Relaxed surfaces of NdNi2Sn2 (P4/nmm)

Miller indices refer to the conventional cell with roughly a = 4.4 Å, c = 10.2 Å. A slab's termination, or an adsorbate's site, needn't be the most stable one. Unless it was free, the lattice is the bulk crystal's, which may come from another functional.

A (001) slab (2 Nd, 4 Ni and 4 Sn atoms), relaxed in RPBE with the first 6 atoms held:
10
Lattice="4.4899 0 0 0 4.4899 0 0 0 24.4341" pbc="T T F"
Nd 3.367 3.367 6.946
Sn 1.122 1.122 7.576
Ni 3.367 1.122 8.962
Ni 1.122 3.367 8.962
Sn 3.367 3.367 10.253
Nd 1.122 1.122 11.415
Ni 3.367 3.367 12.783
Sn 3.367 1.122 14.164
Sn 1.122 3.367 14.164
Ni 1.122 1.122 15.378

A (001) slab (2 Nd, 4 Ni and 4 Sn atoms), relaxed in RPBE with the first 6 atoms held:
10
Lattice="4.4899 0 0 0 4.4899 0 0 0 24.4341" pbc="T T F"
Ni 1.122 1.122 6.545
Sn 3.367 1.122 7.76
Sn 1.122 3.367 7.76
Ni 3.367 3.367 9.137
Nd 1.122 1.122 10.519
Sn 3.367 3.367 11.681
Ni 3.367 1.122 13.042
Ni 1.122 3.367 13.042
Sn 1.122 1.122 14.408
Nd 3.367 3.367 15.025

A (001) slab with H added as an adsorbate (1 H, 4 Nd, 8 Ni and 8 Sn atoms), relaxed in RPBE with the first 12 atoms held:
21
Lattice="4.4899 4.4899 0 -4.4899 4.4899 0 0 0 24.4341" pbc="T T F"
Nd -1.122 3.367 6.946
Nd 3.367 3.367 6.946
Sn 1.122 1.122 7.576
Sn 1.122 5.612 7.576
Ni -1.122 1.122 8.962
Ni -3.367 3.367 8.962
Ni 1.122 3.367 8.962
Ni -1.122 5.612 8.962
Sn -1.122 3.367 10.253
Sn 3.367 3.367 10.253
Nd 1.122 1.122 11.415
Nd 1.122 5.612 11.415
Ni -1.113 3.294 12.785
Ni -1.132 7.784 12.785
Sn 1.122 3.346 14.133
Sn -1.116 5.551 14.161
Sn 3.361 5.551 14.161
Sn 1.122 7.843 14.17
Ni 1.122 1.152 15.38
Ni 1.122 5.597 15.358
H 1.122 2.511 16.125

A (001) slab with H added as an adsorbate (1 H, 4 Nd, 8 Ni and 8 Sn atoms), relaxed in RPBE with the first 12 atoms held:
21
Lattice="4.4899 4.4899 0 -4.4899 4.4899 0 0 0 24.4341" pbc="T T F"
Ni 1.122 1.122 6.545
Ni 1.122 5.612 6.545
Sn -1.122 1.122 7.76
Sn -3.367 3.367 7.76
Sn 1.122 3.367 7.76
Sn -1.122 5.612 7.76
Ni -1.122 3.367 9.137
Ni 3.367 3.367 9.137
Nd 1.122 1.122 10.519
Nd 1.122 5.612 10.519
Sn -1.122 3.367 11.681
Sn 3.367 3.367 11.681
Ni -1.122 5.669 12.896
Ni -1.122 1.122 13.03
Ni 1.116 2.964 13.011
Ni 1.129 7.454 13.011
Sn -3.208 5.258 14.294
Sn 0.963 5.258 14.294
Nd -1.122 7.845 15.138
Nd -1.122 2.814 15.176
H 3.367 5.318 16.394

A (001) slab (4 Nd, 8 Ni and 8 Sn atoms), relaxed in RPBE with the first 12 atoms held:
20
Lattice="4.4899 4.4899 0 -4.4899 4.4899 0 0 0 24.4341" pbc="T T F"
Ni 1.122 1.122 6.545
Ni 1.122 5.612 6.545
Sn -1.122 1.122 7.76
Sn -3.367 3.367 7.76
Sn 1.122 3.367 7.76
Sn -1.122 5.612 7.76
Ni -1.122 3.367 9.137
Ni 3.367 3.367 9.137
Nd 1.122 1.122 10.519
Nd 1.122 5.612 10.519
Sn -1.122 3.367 11.681
Sn 3.367 3.367 11.681
Ni -1.122 1.146 13.029
Ni 1.122 3.082 13.022
Ni -1.122 5.636 13.028
Ni 1.123 7.572 13.022
Sn -3.367 5.374 14.383
Sn 1.122 5.374 14.383
Nd -1.122 3.183 15.024
Nd -1.122 7.674 15.023

A (001) slab with CH3 added as an adsorbate (1 C, 3 H, 4 Nd, 8 Ni and 8 Sn atoms), relaxed in RPBE with the first 12 atoms held:
24
Lattice="4.4899 4.4899 0 -4.4899 4.4899 0 0 0 24.4341" pbc="T T F"
Ni 1.122 1.122 6.545
Ni 1.122 5.612 6.545
Sn -1.122 1.122 7.76
Sn -3.367 3.367 7.76
Sn 1.122 3.367 7.76
Sn -1.122 5.612 7.76
Ni -1.122 3.367 9.137
Ni 3.367 3.367 9.137
Nd 1.122 1.122 10.519
Nd 1.122 5.612 10.519
Sn -1.122 3.367 11.681
Sn 3.367 3.367 11.681
Ni -1.139 5.668 12.884
Ni 1.116 2.952 13.005
Ni 1.13 7.443 13.005
Ni 3.356 5.608 13.05
Sn -3.198 5.246 14.292
Sn 0.928 5.246 14.284
Nd 3.356 3.382 15.134
Nd -1.132 2.772 15.208
C 3.335 5.384 17.161
H -0.256 1.371 17.605
H 2.45 5.907 17.58
H 3.297 4.398 17.675

A (001) slab with CH3 added as an adsorbate (1 C, 3 H, 4 Nd, 8 Ni and 8 Sn atoms), relaxed in RPBE with the first 12 atoms held:
24
Lattice="4.4899 4.4899 0 -4.4899 4.4899 0 0 0 24.4341" pbc="T T F"
Nd -1.122 3.367 6.946
Nd 3.367 3.367 6.946
Sn 1.122 1.122 7.576
Sn 1.122 5.612 7.576
Ni -1.122 1.122 8.962
Ni -3.367 3.367 8.962
Ni 1.122 3.367 8.962
Ni -1.122 5.612 8.962
Sn -1.122 3.367 10.253
Sn 3.367 3.367 10.253
Nd 1.122 1.122 11.415
Nd 1.122 5.612 11.415
Ni -1.077 3.416 12.779
Ni 3.395 3.4 12.785
Sn -1.125 1.156 14.147
Sn -3.337 3.366 14.145
Sn 1.149 3.394 14.147
Sn -1.098 5.641 14.147
Ni 1.131 1.132 15.301
Ni 1.103 5.593 15.467
C 0.657 5.099 17.298
H -0.12 4.333 17.416
H 1.602 4.753 17.743
H 0.334 6.043 17.763

A (001) slab (4 Nd, 8 Ni and 8 Sn atoms), relaxed in RPBE with the first 12 atoms held:
20
Lattice="4.4899 4.4899 0 -4.4899 4.4899 0 0 0 24.4341" pbc="T T F"
Nd -1.122 3.367 6.946
Nd 3.367 3.367 6.946
Sn 1.122 1.122 7.576
Sn 1.122 5.612 7.576
Ni -1.122 1.122 8.962
Ni -3.367 3.367 8.962
Ni 1.122 3.367 8.962
Ni -1.122 5.612 8.962
Sn -1.122 3.367 10.253
Sn 3.367 3.367 10.253
Nd 1.122 1.122 11.415
Nd 1.122 5.612 11.415
Ni -1.117 3.373 12.782
Ni 3.373 3.373 12.782
Sn -1.119 1.128 14.173
Sn -3.362 3.372 14.173
Sn 1.128 3.373 14.172
Sn -1.117 5.618 14.172
Ni 1.127 1.128 15.378
Ni 1.127 5.617 15.382
